Relaxed structures: amorphous B54H25N21 at 2.542 g/cm³

A learned potential made each cell by melting and quenching, and DFT then relaxed it at 0 K.

A cell of the glass, at a fixed density (B65H30N25), relaxed in r2SCAN+rVV10:
120
Lattice="8.9106 0 0 0 8.9106 0 0 0 8.9106" pbc="T T T"
N 5.478 4.425 0.116
B 4.439 5.548 0.104
H 5.694 8.675 0.127
B 0.806 0.25 0.187
N 7.685 3.181 0.185
B 7.638 6.974 0.371
B 0.278 5.175 0.529
B 5.363 1.766 0.75
B 3.728 2.32 0.671
N 6.013 0.445 0.828
N 7.681 5.547 0.79
B 7.514 0.413 0.954
B 3.554 8.224 0.98
H 0.63 4.193 1.061
H 0.937 6.04 1.092
N 7.775 7.935 1.345
N 1.286 0.878 1.448
B 4.636 6.728 1.412
H 5.985 2.538 1.463
H 4.194 3.211 1.542
B 3.392 5.426 1.529
B 2.324 1.996 1.565
B 7.506 2.811 1.56
B 4.813 4.348 1.576
H 2.459 7.693 1.605
B 3.754 0.919 1.651
H 5.717 8.892 1.689
N 7.778 1.437 2.018
H 5.671 6.809 1.957
H 0.801 7.295 1.963
H 8.801 1.451 2.111
B 7.586 5.183 2.202
B 3.277 7.008 2.278
H 1.174 3.442 2.532
H 5.555 4.401 2.484
N 7.65 3.795 2.593
B 1.12 0.201 2.748
N 2.106 3.038 2.684
B 2.991 4.308 2.828
B 7.851 7.599 2.785
N 0.616 7.716 2.87
N 7.508 6.178 3.137
B 2.363 5.803 3.235
B 4.31 1.158 3.272
H 5.649 2.707 3.288
B 7.077 1.126 3.363
N 5.659 1.693 3.385
H 3.986 4.093 3.626
N 7.268 8.594 3.75
H 4.834 8.7 3.755
N 1.235 0.962 3.922
H 5.686 5.613 3.895
B 1.106 6.702 3.885
B 3.468 6.915 3.948
B 2.03 2.284 4.046
B 7.662 3.447 3.979
H 8.808 1.703 4.236
H 0.627 4.091 4.282
N 7.815 2.029 4.373
B 3.475 5.171 4.389
H 0.353 5.651 4.366
N 3.446 1.762 4.452
B 7.084 5.774 4.469
B 4.908 6.105 4.646
B 4.629 7.861 4.653
H 5.605 1.625 4.814
H 3.962 2.546 4.85
N 7.257 4.367 4.975
B 1.346 3.528 5.068
B 7.501 8.176 5.06
B 1.448 0.23 5.204
B 2.849 8.036 5.236
B 0.161 6.466 5.315
N 7.586 6.763 5.467
B 1.352 7.492 5.475
B 3.001 0.871 5.628
B 2.583 4.566 5.741
B 7.387 1.696 5.778
N 5.847 1.639 5.86
H 5.044 4.196 6.023
B 4.317 5.129 5.984
N 5.09 8.099 6.098
N 7.559 0.209 6.172
B 7.512 4.024 6.338
H 0.792 0.429 6.355
H 5.291 2.321 6.359
B 0.673 2.757 6.427
B 5.333 6.547 6.397
B 5.978 0.315 6.537
B 1.62 1.4 6.557
B 1.323 4.305 6.647
B 1.172 6.075 6.583
B 3.752 8.567 6.587
N 8.05 2.658 6.719
B 6.995 6.396 6.881
B 2.56 7.206 6.905
H 5.907 3.324 7.245
B 3.228 1.122 7.298
B 2.934 4.057 7.415
N 7.572 5.033 7.367
B 3.704 6.023 7.457
B 7.875 8.679 7.534
H 5.897 0.502 7.686
H 1.917 0.967 7.721
B 0.253 5.194 7.676
B 3.674 2.615 7.854
N 7.557 7.377 7.904
B 8.066 2.254 8.157
B 5.187 3.191 8.195
B 3.221 8.298 8.181
H 5.6 7.54 8.315
N 8.316 0.796 8.544
B 1.631 7.845 8.484
H 5.916 2.174 8.567
B 1.396 6.193 8.644
B 4.537 7.222 8.663
H 1.366 2.831 8.751
B 7.048 4.543 8.772
B 2.718 5.105 8.828
B 2.461 3.283 8.873

A cell of the glass, at a fixed density (B65H30N25), relaxed in r2SCAN+rVV10:
120
Lattice="8.9106 0 0 0 8.9106 0 0 0 8.9106" pbc="T T T"
B 1.02 0.116 0.149
N 5.363 3.785 0.242
B 1.123 1.836 0.327
B 4.634 8.294 0.322
N 8.718 2.584 0.439
B 8.835 4.072 0.44
H 4.404 3.696 0.538
H 5.369 6.024 0.683
B 6.617 6.182 0.668
B 8.487 8.205 0.701
H 3.977 1.435 0.782
N 3.557 7.46 0.764
B 2.532 3.939 1.041
B 6.119 1.155 1.064
B 7.451 4.698 1.112
B 6.965 7.762 1.122
H 8.114 2.265 1.201
B 1.001 7.069 1.242
B 2.19 8.267 1.215
N 2.074 2.494 1.351
B 1.412 5.267 1.437
N 5.708 8.654 1.365
B 6.198 3.682 1.54
B 3.279 1.658 1.758
N 6.271 2.206 1.944
B 3.603 6.656 2.015
B 0.031 4.52 2.064
H 1.499 2.568 2.224
B 2.88 5.18 2.215
B 8.393 7.352 2.176
N 2.724 0.324 2.315
B 7.757 5.752 2.412
H 5.329 5.477 2.54
H 8.552 0.996 2.563
B 0.527 6.048 2.621
H 3.537 8.749 2.689
N 4.035 2.48 2.847
B 3.951 3.956 2.79
N 5.332 4.492 2.782
B 5.354 8.384 2.834
H 8.058 2.781 3.054
N 4.38 7.257 3.062
B 5.538 1.995 3.239
H 6.461 7.617 3.243
B 0.198 3.378 3.357
B 1.971 0.449 3.588
B 0.199 0.655 3.556
B 8.637 7.965 3.648
N 5.312 0.63 3.661
H 3.537 2.247 3.703
N 2.966 4.666 3.703
N 7.311 5.292 3.769
H 2.13 4.096 3.855
B 1.156 1.984 4.002
B 6.118 4.409 4.096
B 0.764 6.531 4.219
N 6.222 2.907 4.39
B 8.53 4.582 4.411
B 6.871 7.859 4.376
B 7.783 2.899 4.495
B 3.951 7.087 4.454
B 8.008 0.072 4.801
B 2.555 1.406 4.915
B 3.25 5.63 4.878
B 7.014 6.237 4.942
B 2.157 7.08 4.869
B 5.541 0.145 5.008
B 8.689 1.631 4.971
B 2.817 8.634 5.033
H 3.548 2.01 5.157
B 8.39 7.294 5.158
H 7.963 3.786 5.398
N 4.362 8.148 5.419
N 6.028 5.251 5.593
B 1.238 2.043 5.738
B 8.746 5.786 5.663
B 6.117 2.391 5.804
H 1.142 4.167 5.769
H 2.52 5.503 5.807
H 2.653 3.537 5.921
H 4.282 3.946 5.934
B 4.547 5.148 5.965
N 5.818 1.067 6.09
N 1.682 3.421 6.236
B 8.314 8.426 6.447
B 2.11 0.73 6.514
B 2.213 7.84 6.484
B 0.149 1.071 6.612
H 6.513 7.494 6.637
B 0.632 7.059 6.659
B 6.642 4.599 6.811
B 3.837 8.116 6.815
N 6.418 3.231 6.937
H 2.872 1.204 7.293
H 8.396 1.764 7.277
B 8.632 5.495 7.299
N 7.045 8.115 7.252
B 0.924 8.607 7.324
B 5.951 0.378 7.41
N 4.448 5.545 7.49
H 4.306 6.544 7.572
H 4.552 2.299 7.705
B 1.652 3.652 7.728
H 3.583 4.938 7.921
N 4.719 8.559 7.862
H 1.426 2.355 8.086
B 5.636 2.687 8.087
N 0.604 4.625 8.119
H 2.308 6.103 8.136
H 3.469 3.067 8.243
B 7.221 5.4 8.274
H 7.336 1.403 8.404
B 5.545 5.12 8.432
B 0.354 7.296 8.422
N 6.333 1.367 8.53
H 8.266 2.436 8.451
N 2.879 3.878 8.475
B 7.488 7.316 8.478
B 1.344 5.89 8.776
H 3.146 6.927 8.905

A cell of the glass, at a fixed density (B66H30N26), relaxed in r2SCAN+rVV10:
122
Lattice="8.9782 0 0 0 8.9782 0 0 0 8.9782" pbc="T T T"
B 5.686 3.032 0.027
B 1.926 3.101 0.092
H 4.785 4.707 0.108
B 2.03 7.075 0.073
N 0.815 7.781 0.064
H 8.13 4.875 0.222
B 8.626 6.93 0.175
N 0.045 5.388 0.282
B 5.895 1.474 0.477
B 8.735 1.644 0.504
B 1.945 1.242 0.606
N 3.212 7.596 0.649
B 4.365 2.127 0.734
B 6.259 0.015 0.88
B 4.023 6.537 1.25
B 3.258 8.89 1.281
B 7.333 1.216 1.414
N 1.725 3.831 1.416
B 5.778 3.878 1.419
H 7.104 6.789 1.381
B 4.744 0.632 1.485
B 1.016 2.421 1.53
B 0.688 4.874 1.492
N 7.971 7.296 1.56
N 6.507 5.024 1.741
H 4.577 4.314 1.813
H 7.504 4.943 1.762
B 8.308 2.426 1.862
H 7.885 3.491 1.898
B 4.293 3.137 2.096
B 7.382 8.644 2.068
B 2.252 0.823 2.314
N 5.067 7.029 2.311
B 2.889 4.185 2.398
N 3.195 5.712 2.389
B 5.587 8.427 2.352
H 2.298 6.185 2.522
H 2.89 8.658 2.495
H 0.365 8.939 2.52
N 0.156 5.276 2.711
B 6.047 5.924 2.76
H 2.929 1.532 2.923
B 8.526 6.639 2.851
N 0.996 0.552 3.045
B 7.718 1.361 3.016
B 0.429 2.014 3.075
H 0.353 7.368 3.357
B 5.149 2.688 3.463
B 4.203 6.38 3.452
B 5.113 0.593 3.638
N 7.199 6.505 3.608
B 6.927 0.092 3.717
B 8.736 4.262 3.658
B 3.575 3.299 3.765
H 6.846 7.399 3.862
N 0.761 3.199 4.018
N 5.229 5.403 3.981
H 2.726 7.701 3.986
B 6.339 1.651 4.101
B 2.053 4.066 4.176
N 7.478 4.242 4.24
H 2.974 2.425 4.302
B 0.909 0.398 4.471
B 6.445 3.249 4.51
N 3.549 7.302 4.452
B 4.856 4.085 4.583
B 6.733 5.491 4.566
B 4.34 8.665 4.797
N 1.922 5.243 4.919
H 8.888 6.392 4.905
H 0.532 2.884 4.983
N 7.263 8.62 5.226
N 2.018 0.496 5.26
B 5.935 0.355 5.495
B 2.861 6.323 5.533
H 7.248 7.637 5.481
B 8.634 0.272 5.563
B 3.339 0.815 5.576
B 0.754 5.968 5.601
H 3.635 2.056 5.849
B 6.535 2.163 5.903
H 7.765 2.642 5.857
B 1.154 8.486 5.937
H 1.847 2.754 6.039
B 5.878 4.004 6.054
N 6.535 5.476 6.091
N 1.625 7.114 6.171
B 4.194 4.27 6.259
H 8.818 4.289 6.338
H 5.676 6.029 6.326
B 8.466 1.831 6.501
H 3.297 3.554 6.473
N 3.859 5.733 6.521
B 4.47 8.968 6.468
B 1.057 2.432 6.841
N 0.007 5.208 6.754
B 5.599 1.181 7.044
B 0.546 0.668 7.091
B 3.852 1.445 7.053
B 7.623 5.75 7.104
H 4.2 8.032 7.108
H 1.638 6.995 7.178
B 5.564 3.024 7.328
H 5.546 7.322 7.557
H 2.625 8.797 7.74
B 2.046 0.835 7.888
B 3.455 5.722 7.876
N 0.914 3.396 8.046
B 0.861 4.957 8.021
N 7.623 6.887 7.996
B 6.537 7.787 7.989
B 8.158 1.048 8.065
B 6.603 0.44 8.197
B 8.432 2.802 8.201
B 7.032 3.619 8.216
H 6.952 4.834 8.159
H 3.013 3.279 8.366
N 2.128 5.744 8.374
B 3.205 2.016 8.558
H 5.345 6.168 8.624
B 0.625 0.243 8.766
N 4.499 5.706 8.974

A cell of the glass, at a fixed density (B65H31N26), relaxed in r2SCAN+rVV10:
122
Lattice="8.9516 0 0 0 8.9516 0 0 0 8.9516" pbc="T T T"
B 0.617 1.634 0.031
H 7.51 2.358 0.066
N 5.943 3.468 0.231
B 6.293 4.81 0.253
B 3.1 6.874 0.609
B 1.056 0.176 0.743
N 8.216 1.998 0.707
H 4.126 4.961 0.773
B 7.189 7.841 0.929
B 4.19 8.659 0.911
H 7.84 1.071 0.967
H 8.133 4.135 0.989
B 3.706 1.355 1.06
B 2 1.679 1.118
B 5.503 7.527 1.125
H 6.206 0.998 1.193
N 1.409 4.348 1.221
B 0.025 4.948 1.23
B 1.538 7.599 1.16
H 6.522 5.33 1.264
N 3.598 5.619 1.352
B 8.547 6.632 1.381
B 2.619 0.089 1.586
B 5.692 2.854 1.568
B 8.764 8.397 1.637
B 6.023 0 1.758
N 4.51 2.221 1.935
B 8.14 2.785 2.04
H 5.448 6.69 2.029
B 1.622 2.944 2.17
B 2.501 4.832 2.152
N 6.8 3.032 2.523
B 4.367 6.096 2.512
B 0.607 7.234 2.68
N 0.329 2.712 2.883
H 6.535 5.412 2.91
H 2.054 5.627 2.872
B 8.61 5.808 2.874
H 5.003 5.206 2.99
N 2.787 3.544 3.1
B 2.969 8.748 3.127
N 5.819 0.054 3.209
B 4.005 2.409 3.335
H 0.264 4.905 3.347
B 8.85 8.71 3.334
H 5.934 1.016 3.527
N 7.192 5.918 3.504
H 6.936 6.901 3.455
B 3.581 7.151 3.504
B 0.235 1.42 3.638
H 6.68 8.52 3.708
B 1.812 7.684 3.761
B 4.546 8.515 3.829
B 6.415 3.203 3.883
B 3.574 0.966 4.195
H 1.407 1.552 4.24
B 1.929 0.416 4.325
N 5.123 2.911 4.295
B 2.967 4.214 4.399
H 4.027 4.779 4.432
N 7.905 8.31 4.374
H 8.412 1.605 4.543
H 8.226 3.811 4.522
H 7.664 0.258 4.799
H 1.167 5.255 4.812
N 7.274 3.867 4.921
B 6.956 5.469 4.928
B 2.654 6.744 4.894
B 4.405 7.131 5.014
N 2.142 5.341 5.095
H 0.654 2.758 5.277
B 4.493 8.886 5.446
B 1.76 8.14 5.499
B 4.645 3.296 5.56
H 8.933 5.761 5.639
N 5.579 6.124 5.558
H 5.549 0.267 5.836
B 2.943 0.516 5.765
N 3.175 3.317 5.771
B 8.023 7.655 5.76
N 7.999 6.078 5.885
H 6.113 6.94 5.958
N 0.89 2.415 6.214
B 3.3 7.796 6.22
H 6.96 7.981 6.197
B 2.384 2.141 6.33
B 7.101 3.242 6.367
B 2.64 4.703 6.354
B 0.352 8.48 6.437
B 8.914 1.241 6.615
N 7.474 1.766 6.71
N 5.569 3.694 6.675
H 5.011 1.38 6.754
B 5.262 5.26 6.85
N 3.753 5.427 7.226
B 0.598 3.448 7.278
N 8.102 4.041 7.295
B 7.786 5.528 7.314
B 1.668 7.92 7.335
B 2.649 0.894 7.445
N 1.657 4.422 7.439
B 6.695 0.991 7.608
H 6.297 8.006 7.582
N 5.266 1.465 7.744
B 3.3 6.848 7.677
B 0.967 0.385 7.876
H 8.474 6.508 7.893
H 8.234 8.148 7.937
B 5.109 2.99 8.03
N 6.351 5.702 7.965
B 3.063 4.4 8.092
H 7.789 3.748 8.218
B 7.219 8.532 8.34
B 4.13 0.658 8.405
H 0.708 2.849 8.368
N 3.693 3.252 8.413
B 6.122 7.142 8.513
B 2.943 2.03 8.624
B 1.743 6.73 8.603
B 4.464 7.688 8.612
B 1.45 5.044 8.796
B 0.202 6.114 8.849

A cell of the glass, at a fixed density (B65H30N25), relaxed in r2SCAN+rVV10:
120
Lattice="8.9106 0 0 0 8.9106 0 0 0 8.9106" pbc="T T T"
B 5.764 7.169 0.094
B 5.302 1.27 0.275
H 2.348 3.464 0.29
B 0.054 5.791 0.335
B 4.475 2.878 0.454
B 6.248 2.763 0.664
N 0.115 7.199 0.672
H 1.664 0.646 0.783
B 5.463 4.25 0.837
H 3.465 8.097 0.882
B 0.1 3.255 1.046
H 1.972 7.451 1.042
B 3.525 5.964 1.137
B 8.126 1.08 1.323
N 8.883 4.749 1.294
H 1.652 5.208 1.4
B 5.241 6.009 1.394
N 2.947 7.39 1.406
B 2.454 3.414 1.464
B 6.403 1.361 1.611
B 5.171 0.299 1.725
N 3.742 2.678 1.8
B 5.818 7.644 1.811
B 1.422 0.983 1.896
B 7.497 2.558 1.884
N 2.544 4.969 1.856
H 7.134 7.742 1.87
N 1.258 2.608 1.999
B 8.592 7.644 1.954
N 0.069 0.246 2.21
H 4.295 3.293 2.4
B 3.842 1.307 2.512
B 5.732 4.759 2.548
B 8.607 5.07 2.714
N 2.51 0.462 2.869
B 2.894 7.83 2.861
B 5.756 6.38 3.02
N 8.785 6.608 2.992
B 7.177 4.01 3.102
H 0.944 6.744 3.109
H 8.65 0.446 3.167
B 5.563 1.064 3.157
B 2.222 5.262 3.293
B 0.838 2.924 3.446
H 4.063 8.068 3.406
B 8.036 2.56 3.609
N 0.862 4.477 3.683
N 2.293 6.75 3.677
H 3.302 3.574 3.783
B 5.659 3.723 3.875
B 7.155 0.948 4.048
B 4.73 2.237 4.132
N 3.239 4.546 4.087
B 4.66 5.129 4.072
B 2.134 0.686 4.316
B 6.795 6.828 4.379
B 8.397 6.797 4.426
N 1.729 2.122 4.588
B 5.134 6.743 4.569
H 8.831 8.212 4.624
B 4.51 8.272 4.633
B 7.61 8.36 4.561
B 5.549 0.711 4.715
B 7.178 3.639 4.775
B 3.255 1.842 4.879
H 2.929 4.416 5.044
B 0.578 4.731 5.119
B 2.056 6.972 5.111
B 7.665 2.097 5.19
H 7.916 4.542 5.177
N 0.579 6.211 5.433
N 1.886 8.487 5.382
B 3.32 0.214 5.488
B 6.938 0.667 5.665
H 8.665 2.004 5.771
B 4.559 5.661 5.809
B 1.109 2.386 5.901
B 4.792 2.462 5.882
B 6.162 6.445 5.897
H 7.578 8.545 5.943
N 0.916 3.798 6.184
N 3.127 6.28 6.208
B 6.393 3.143 6.28
H 6.906 5.468 6.331
H 6.383 7.436 6.424
B 4.842 4.027 6.526
H 2.596 5.455 6.501
B 1.076 8.868 6.546
B 5.702 1.192 6.583
B 3.933 1.253 6.736
N 1.112 1.328 6.937
B 0.376 6.516 6.861
B 5.787 5.224 7.009
H 5.162 7.469 7.104
H 7.102 3.109 7.222
N 0.319 7.889 7.218
H 2.652 3.405 7.291
B 3.745 3.018 7.406
B 0.476 4.089 7.523
H 7.193 7.001 7.614
B 3.352 6.917 7.685
B 4.856 0.363 7.842
N 0.267 5.478 7.836
H 6.687 8.506 7.76
H 2.418 7.583 7.979
N 4.671 7.74 7.97
B 0.439 1.714 8.104
H 7.544 1.046 8.304
B 4.487 4.514 8.308
N 7.054 7.722 8.307
B 3.76 1.564 8.397
H 2.479 5.166 8.411
N 0.32 3.049 8.493
N 3.39 5.607 8.542
B 8.534 8.122 8.524
H 6.95 2.837 8.642
H 7.084 5.013 8.636
B 5.975 5.423 8.677
N 8.407 0.754 8.791
H 2.767 1.239 8.889

A cell of the glass, at a fixed density (B65H30N25), relaxed in r2SCAN+rVV10:
120
Lattice="8.9106 0 0 0 8.9106 0 0 0 8.9106" pbc="T T T"
B 7.563 2.215 0.019
B 3.402 3.51 0.033
N 2.18 7.707 0.048
H 1.779 4.856 0.111
B 7.636 0.568 0.232
B 0.953 8.57 0.429
H 4.76 2.11 0.518
B 3.11 1.032 0.618
N 1.568 1.058 0.701
N 2.299 4.34 0.831
N 3.881 6.304 0.767
N 3.823 2.349 0.892
B 6.38 8.41 0.984
B 8.612 3.085 1.136
B 8.553 6.426 1.054
B 3.107 7.49 1.227
H 4.772 6.358 1.296
B 6.894 6.841 1.31
B 8.613 4.681 1.448
B 7.989 1.589 1.559
B 0.783 1.916 1.627
H 6.216 3.567 1.63
B 5.351 4.565 1.563
N 0.404 7.713 1.601
N 3.574 8.877 1.621
B 1.215 3.643 1.71
B 3.089 5.325 1.688
B 5.067 0.037 1.957
H 8.569 8.272 2.023
H 5.472 1.103 2.223
B 4.022 2.704 2.336
N 4.06 4.306 2.411
B 6.117 5.884 2.409
H 7.093 1.712 2.48
B 6.921 4.34 2.48
B 7.813 5.8 2.538
N 2.583 6.603 2.488
B 5.847 7.576 2.456
H 5.114 2.472 2.737
B 1.321 7.39 2.753
H 1.69 8.829 2.926
B 2.908 0.309 2.978
B 1.615 2.431 2.964
H 1.494 3.75 3.004
N 3.028 1.885 3.205
H 7.664 0.094 3.484
B 7.738 1.277 3.556
B 4.928 8.356 3.631
B 4.09 4.554 3.899
N 8.471 5.96 3.939
B 5.64 6.743 3.936
B 0.559 1.835 4.041
H 5.244 3.879 4.012
B 3.133 6.711 4.014
B 6.978 3.742 4.073
N 3.47 8.284 4.092
H 5.451 0.419 4.208
H 8.649 4.999 4.243
B 0.777 6.882 4.226
B 8.164 2.665 4.476
N 4.428 5.917 4.455
H 8.623 8.576 4.541
B 3.279 2.389 4.62
N 3.012 3.864 4.646
H 4.623 2.228 4.721
B 6.725 2.015 4.827
H 6.879 4.602 4.9
N 2.004 6.129 4.902
N 6.599 7.39 4.905
B 5.417 3.166 5.03
B 1.928 4.614 5.116
N 0.076 7.87 5.179
B 6.097 8.696 5.175
B 7.88 6.789 5.306
B 1.358 1.236 5.428
B 3.362 8.794 5.536
B 0.451 2.588 5.605
N 2.921 1.386 5.69
N 0.901 3.967 5.892
B 4.793 5.526 5.96
H 4.467 8.588 6.064
B 0.898 8.67 6.128
B 7.788 2.161 6.235
N 5.013 3.993 6.249
B 6.446 1.049 6.312
H 5.811 6.032 6.266
B 2.22 6.532 6.4
N 2.309 8.067 6.438
H 4.081 3.647 6.49
B 0.315 1.28 6.814
B 8.171 5.979 6.8
H 4.117 7.058 6.822
H 6.757 8.561 6.885
B 0.183 4.606 6.96
N 3.745 6.111 6.968
B 3.128 1.749 7.132
H 2.333 3.652 7.051
B 0.916 6.079 7.296
B 7.228 3.121 7.515
H 0.882 1.94 7.626
N 2.929 3.058 7.628
B 5.736 3.867 7.598
B 7.349 4.777 7.638
B 6.148 1.831 7.807
B 2.694 8.436 7.793
B 8.736 7.183 7.882
B 7.255 8.141 7.945
B 8.795 8.829 7.948
N 3.361 0.695 8.071
H 0.595 3.753 8.068
H 5.113 7.018 8.121
H 1.051 5.644 8.384
B 4.365 5.821 8.382
B 7.439 6.318 8.476
H 5.405 1.391 8.596
B 8.382 3.846 8.608
H 1.807 6.814 8.63
H 1.339 1.517 8.717
B 6.115 7.25 8.712
N 4.873 4.444 8.792
